Relaxed structures: Pm-3m LaZn(110) on Fm-3m CdF2(110)

1 cell of LaZn(110) on 1 of CdF2(110), with [001] along [1-10]; the film is strained by +1.8% and +1.8% in the plane and −1.6% along its normal. The learned potential PET-MAD placed the film on the substrate, for up to three pairs of terminations. DFT then relaxed up to 6 Å on each side of the interface, with the rest of the substrate held and the rest of the film rigid, and the same atoms of each slab alone.

The interface (10 Cd, 20 F, 5 La and 5 Zn atoms), relaxed in r2SCAN+rVV10:
40
Lattice="3.8031 0 0 0 5.3784 0 0 0 43.2" pbc="T T F"
F 0.003 1.417 6.665
F 3.801 3.964 6.658
Cd 1.903 2.69 6.855
Cd 3.802 5.378 8.506
F 1.902 1.318 8.637
F 1.9 4.059 8.641
F 3.802 1.342 10.486
Cd 1.901 2.689 10.521
F 3.801 4.034 10.486
Cd 0 0 12.387
F 1.902 1.345 12.387
F 1.902 4.034 12.387
F 0 1.345 14.289
Cd 1.902 2.689 14.289
F 0 4.034 14.289
Cd 0 0 16.19
F 1.902 1.345 16.19
F 1.902 4.034 16.19
F 0 1.345 18.092
Cd 1.902 2.689 18.092
F 0 4.034 18.092
Cd 0.001 0.002 20.004
F 1.902 1.34 19.98
F 1.902 4.042 19.978
Cd 1.902 2.693 21.824
F 0 1.333 21.913
F 0 4.052 21.913
F 1.901 1.453 23.78
F 1.901 3.943 23.777
Cd 0 0.008 23.907
La 1.9 2.699 25.785
Zn 3.8 0.019 26.567
Zn 3.8 2.635 28.493
La 1.897 5.335 29.017
La 1.897 2.665 31.469
Zn 3.799 5.355 31.469
La 1.901 5.355 33.999
Zn 3.803 2.668 34.12
Zn 0 5.34 36.522
La 1.895 2.653 36.59

The strained slab of Pm-3m LaZn(110) alone (5 La and 5 Zn atoms), relaxed in r2SCAN+rVV10:
10
Lattice="3.8031 0 0 0 5.3784 0 0 0 24" pbc="T T F"
La 1.894 2.683 6.92
Zn 3.795 5.372 6.904
Zn 3.795 2.689 9.365
La 1.894 5.378 9.405
La 1.893 2.688 11.997
Zn 3.795 5.377 11.997
La 1.897 5.377 14.527
Zn 3.798 2.69 14.648
Zn 3.799 5.362 17.049
La 1.891 2.675 17.118
